Relaxed structures: Fm-3m Rb2O(111) on P63/mmc MoTe2(0001)

7 cells of Rb2O(111) on 12 of MoTe2(0001), with [2-31] along [1-100]; the film is strained by −2.1% and −2.1% in the plane and +3.4% along its normal. The learned potential PET-MAD placed the film on the substrate, for up to three pairs of terminations. DFT then relaxed up to 6 Å on each side of the interface, with the rest of the substrate held and the rest of the film rigid, and the same atoms of each slab alone.

The interface (48 Mo, 35 O, 70 Rb and 96 Te atoms), relaxed in r2SCAN+rVV10:
249
Lattice="0 12.2831 0 -10.6375 -6.1415 0 0 0 60.48" pbc="T T F"
Te -8.87 -5.118 6.879
Te -7.097 -2.047 6.879
Te -3.551 -2.047 6.879
Te -8.87 1.024 6.879
Te -5.324 1.024 6.879
Te -1.778 1.024 6.879
Te -7.097 4.094 6.879
Te -3.551 4.094 6.879
Te -0.005 4.094 6.879
Te -5.324 7.165 6.879
Te -1.778 7.165 6.879
Te -0.005 10.236 6.879
Mo -7.099 -4.094 8.668
Mo -8.871 -1.023 8.668
Mo -5.326 -1.023 8.668
Mo -1.78 -1.023 8.668
Mo -7.099 2.048 8.668
Mo -3.553 2.048 8.668
Mo -0.007 2.048 8.668
Mo -8.871 5.119 8.668
Mo -5.326 5.119 8.668
Mo -1.78 5.119 8.668
Mo -3.553 8.19 8.668
Mo -0.007 8.19 8.668
Te -8.87 -5.118 10.462
Te -7.098 -2.047 10.462
Te -3.552 -2.047 10.462
Te -8.87 1.023 10.462
Te -5.325 1.024 10.462
Te -1.779 1.024 10.462
Te -7.098 4.094 10.462
Te -3.552 4.094 10.462
Te -0.006 4.094 10.462
Te -5.325 7.165 10.462
Te -1.779 7.165 10.462
Te -0.006 10.236 10.462
Te -7.092 -4.094 13.94
Te -8.865 -1.024 13.94
Te -5.319 -1.024 13.94
Te -1.773 -1.024 13.94
Te -7.092 2.047 13.94
Te -3.546 2.047 13.94
Te 0 2.047 13.94
Te -8.865 5.118 13.94
Te -5.319 5.118 13.94
Te -1.773 5.118 13.94
Te -3.546 8.189 13.94
Te 0 8.189 13.94
Mo -8.865 -5.118 15.735
Mo -7.092 -2.047 15.735
Mo -3.546 -2.047 15.735
Mo -8.865 1.024 15.735
Mo -5.319 1.024 15.735
Mo -1.773 1.024 15.735
Mo -7.092 4.094 15.735
Mo -3.546 4.094 15.735
Mo 0 4.094 15.735
Mo -5.319 7.165 15.735
Mo -1.773 7.165 15.735
Mo 0 10.236 15.735
Te -7.092 -4.094 17.531
Te -8.865 -1.024 17.531
Te -5.319 -1.024 17.531
Te -1.773 -1.024 17.531
Te -7.092 2.047 17.531
Te -3.546 2.047 17.531
Te 0 2.047 17.531
Te -8.865 5.118 17.531
Te -5.319 5.118 17.531
Te -1.773 5.118 17.531
Te -3.546 8.189 17.531
Te 0 8.189 17.531
Te -8.865 -5.118 21.06
Te -7.092 -2.047 21.06
Te -3.546 -2.047 21.06
Te -8.865 1.024 21.06
Te -5.319 1.024 21.06
Te -1.773 1.024 21.06
Te -7.092 4.094 21.06
Te -3.546 4.094 21.06
Te 0 4.094 21.06
Te -5.319 7.165 21.06
Te -1.773 7.165 21.06
Te 0 10.236 21.06
Mo -7.092 -4.094 22.855
Mo -8.865 -1.024 22.855
Mo -5.319 -1.024 22.855
Mo -1.773 -1.024 22.855
Mo -7.092 2.047 22.855
Mo -3.546 2.047 22.855
Mo 0 2.047 22.855
Mo -8.865 5.118 22.855
Mo -5.319 5.118 22.855
Mo -1.773 5.118 22.855
Mo -3.546 8.189 22.855
Mo 0 8.189 22.855
Te -8.865 -5.118 24.65
Te -7.092 -2.047 24.65
Te -3.546 -2.047 24.65
Te -8.865 1.024 24.65
Te -5.319 1.024 24.65
Te -1.773 1.024 24.65
Te -7.092 4.094 24.65
Te -3.546 4.094 24.65
Te 0 4.094 24.65
Te -5.319 7.165 24.65
Te -1.773 7.165 24.65
Te 0 10.236 24.65
Te -10.622 -4.116 28.125
Te -8.84 -1.038 28.108
Te -5.301 -1.025 28.133
Te -7.058 2.047 28.124
Te -3.529 2.038 28.132
Te -10.615 2.052 28.105
Te -8.84 5.117 28.131
Te -5.306 5.119 28.131
Te -1.766 5.109 28.107
Te -7.078 8.181 28.133
Te -3.543 8.196 28.119
Te -1.758 11.258 28.13
Mo -10.624 -2.057 29.898
Mo -7.073 -2.056 29.925
Mo -8.841 1.016 29.897
Mo -5.298 1.018 29.935
Mo -1.759 1.017 29.933
Mo -10.617 4.095 29.919
Mo -7.072 4.09 29.931
Mo -3.536 4.089 29.921
Mo -8.848 7.159 29.933
Mo -5.304 7.165 29.93
Mo -1.759 7.167 29.892
Mo -3.529 10.237 29.93
Te -10.63 -4.084 31.708
Te -8.866 -1.029 31.677
Te -5.305 -1.033 31.725
Te -10.613 2.028 31.668
Te -7.085 2.027 31.707
Te -3.528 2.052 31.725
Te -8.847 5.105 31.722
Te -5.296 5.119 31.72
Te -1.751 5.13 31.669
Te -7.078 8.188 31.726
Te -3.509 8.186 31.699
Te -1.746 11.249 31.72
Rb -9.417 -5.285 35.1
Rb -3.411 -0.021 35.091
Rb -6.434 3.544 35.111
Rb -4.964 7.879 35.12
Rb -7.867 -0.885 35.162
Rb -1.88 4.314 35.181
Rb -0.391 8.815 35.189
O -7.426 -3.523 36.411
O -10.486 -0.008 36.408
O -5.919 0.863 36.402
O -1.364 1.743 36.398
O -8.963 4.397 36.408
O -4.422 5.239 36.412
O -2.894 9.648 36.403
Rb -9.957 -2.645 37.239
Rb -8.457 1.754 37.233
Rb -2.4 6.997 37.231
Rb -5.393 -1.771 37.291
Rb -3.917 2.598 37.258
Rb -6.937 6.129 37.292
Rb -0.865 11.435 37.254
Rb -7.445 -3.516 39.28
Rb -10.485 -0.007 39.263
Rb -5.934 0.87 39.276
Rb -1.363 1.76 39.274
Rb -8.972 4.374 39.274
Rb -4.398 5.248 39.278
Rb -2.865 9.635 39.272
O -9.976 -2.641 40.313
O -5.417 -1.763 40.313
O -8.456 1.746 40.313
O -3.897 2.623 40.313
O -6.936 6.133 40.313
O -2.377 7.01 40.313
O -0.858 11.397 40.313
Rb -9.469 -5.273 41.314
Rb -7.949 -0.886 41.314
Rb -3.391 -0.009 41.314
Rb -6.43 3.501 41.314
Rb -1.871 4.378 41.314
Rb -4.91 7.888 41.314
Rb -0.351 8.765 41.314
Rb -9.976 -2.641 43.315
Rb -5.417 -1.763 43.315
Rb -8.456 1.746 43.315
Rb -3.897 2.624 43.315
Rb -6.936 6.133 43.315
Rb -2.378 7.01 43.315
Rb -0.858 11.397 43.315
O -9.469 -5.273 44.317
O -7.949 -0.886 44.317
O -3.39 -0.009 44.317
O -6.43 3.501 44.317
O -1.871 4.378 44.317
O -4.91 7.888 44.317
O -0.351 8.765 44.317
Rb -7.443 -3.518 45.318
Rb -10.482 -0.009 45.318
Rb -5.923 0.869 45.318
Rb -1.364 1.746 45.318
Rb -8.963 4.378 45.318
Rb -4.404 5.256 45.318
Rb -2.884 9.643 45.318
Rb -9.469 -5.273 47.319
Rb -7.95 -0.886 47.319
Rb -3.391 -0.009 47.319
Rb -6.43 3.501 47.319
Rb -1.871 4.378 47.319
Rb -4.91 7.888 47.319
Rb -0.351 8.765 47.319
O -7.443 -3.518 48.321
O -10.482 -0.009 48.321
O -5.923 0.869 48.321
O -1.364 1.746 48.321
O -8.962 4.378 48.321
O -4.404 5.255 48.321
O -2.884 9.642 48.321
Rb -9.976 -2.641 49.347
Rb -5.417 -1.763 49.347
Rb -8.457 1.746 49.347
Rb -3.898 2.623 49.347
Rb -6.937 6.133 49.347
Rb -2.378 7.01 49.347
Rb -0.858 11.397 49.347
Rb -7.445 -3.52 51.365
Rb -10.484 -0.011 51.365
Rb -5.925 0.867 51.365
Rb -1.366 1.744 51.365
Rb -8.964 4.376 51.365
Rb -4.406 5.253 51.365
Rb -2.886 9.64 51.365
O -9.974 -2.637 52.345
O -5.415 -1.759 52.345
O -8.455 1.75 52.345
O -3.896 2.627 52.345
O -6.935 6.137 52.345
O -2.376 7.014 52.345
O -0.857 11.401 52.345
Rb -9.469 -5.278 53.551
Rb -7.949 -0.891 53.551
Rb -3.391 -0.014 53.551
Rb -6.43 3.495 53.551
Rb -1.871 4.373 53.551
Rb -4.91 7.882 53.551
Rb -0.351 8.76 53.551

The strained slab of Fm-3m Rb2O(111) alone (35 O and 70 Rb atoms), relaxed in r2SCAN+rVV10:
105
Lattice="0 12.2831 0 -10.6375 -6.1415 0 0 0 32" pbc="T T F"
Rb -9.466 -5.273 6.864
Rb -7.946 -0.886 6.864
Rb -3.387 -0.009 6.864
Rb -6.426 3.501 6.864
Rb -1.868 4.378 6.864
Rb -4.907 7.887 6.864
Rb -0.348 8.765 6.864
O -7.441 -3.517 7.993
O -10.48 -0.008 7.993
O -5.921 0.869 7.993
O -1.362 1.747 7.993
O -8.96 4.379 7.993
O -4.401 5.256 7.993
O -2.882 9.643 7.993
Rb -9.974 -2.64 8.986
Rb -5.415 -1.763 8.986
Rb -8.454 1.747 8.986
Rb -3.895 2.624 8.986
Rb -6.934 6.134 8.986
Rb -2.376 7.011 8.986
Rb -0.856 11.398 8.986
Rb -7.44 -3.516 10.987
Rb -10.48 -0.007 10.987
Rb -5.921 0.871 10.987
Rb -1.362 1.748 10.987
Rb -8.96 4.38 10.987
Rb -4.401 5.258 10.987
Rb -2.881 9.645 10.987
O -9.973 -2.638 11.995
O -5.414 -1.761 11.995
O -8.453 1.749 11.995
O -3.894 2.626 11.995
O -6.934 6.136 11.995
O -2.375 7.013 11.995
O -0.855 11.4 11.995
Rb -9.467 -5.27 12.996
Rb -7.947 -0.883 12.996
Rb -3.388 -0.006 12.996
Rb -6.427 3.504 12.996
Rb -1.868 4.381 12.996
Rb -4.908 7.89 12.996
Rb -0.349 8.768 12.996
Rb -9.973 -2.638 14.997
Rb -5.414 -1.761 14.997
Rb -8.454 1.749 14.997
Rb -3.895 2.626 14.997
Rb -6.934 6.136 14.997
Rb -2.375 7.013 14.997
Rb -0.855 11.4 14.997
O -9.466 -5.27 15.999
O -7.947 -0.883 15.999
O -3.388 -0.006 15.999
O -6.427 3.503 15.999
O -1.868 4.381 15.999
O -4.907 7.89 15.999
O -0.348 8.768 15.999
Rb -7.44 -3.515 17
Rb -10.48 -0.006 17
Rb -5.921 0.871 17
Rb -1.362 1.749 17
Rb -8.96 4.381 17
Rb -4.401 5.258 17
Rb -2.881 9.645 17
Rb -9.467 -5.27 19.001
Rb -7.947 -0.883 19.001
Rb -3.388 -0.006 19.001
Rb -6.427 3.504 19.001
Rb -1.868 4.381 19.001
Rb -4.908 7.89 19.001
Rb -0.349 8.768 19.001
O -7.44 -3.515 20.003
O -10.479 -0.006 20.003
O -5.92 0.871 20.003
O -1.362 1.749 20.003
O -8.96 4.381 20.003
O -4.401 5.258 20.003
O -2.881 9.645 20.003
Rb -9.974 -2.638 21.029
Rb -5.415 -1.761 21.029
Rb -8.454 1.749 21.029
Rb -3.895 2.626 21.029
Rb -6.934 6.135 21.029
Rb -2.375 7.013 21.029
Rb -0.856 11.4 21.029
Rb -7.442 -3.518 23.047
Rb -10.482 -0.008 23.047
Rb -5.923 0.869 23.047
Rb -1.364 1.746 23.047
Rb -8.962 4.379 23.047
Rb -4.403 5.256 23.047
Rb -2.883 9.643 23.047
O -9.972 -2.634 24.027
O -5.413 -1.757 24.027
O -8.452 1.753 24.027
O -3.893 2.63 24.027
O -6.933 6.14 24.027
O -2.374 7.017 24.027
O -0.854 11.404 24.027
Rb -9.467 -5.276 25.233
Rb -7.947 -0.889 25.233
Rb -3.388 -0.011 25.233
Rb -6.427 3.498 25.233
Rb -1.868 4.375 25.233
Rb -4.908 7.885 25.233
Rb -0.349 8.762 25.233
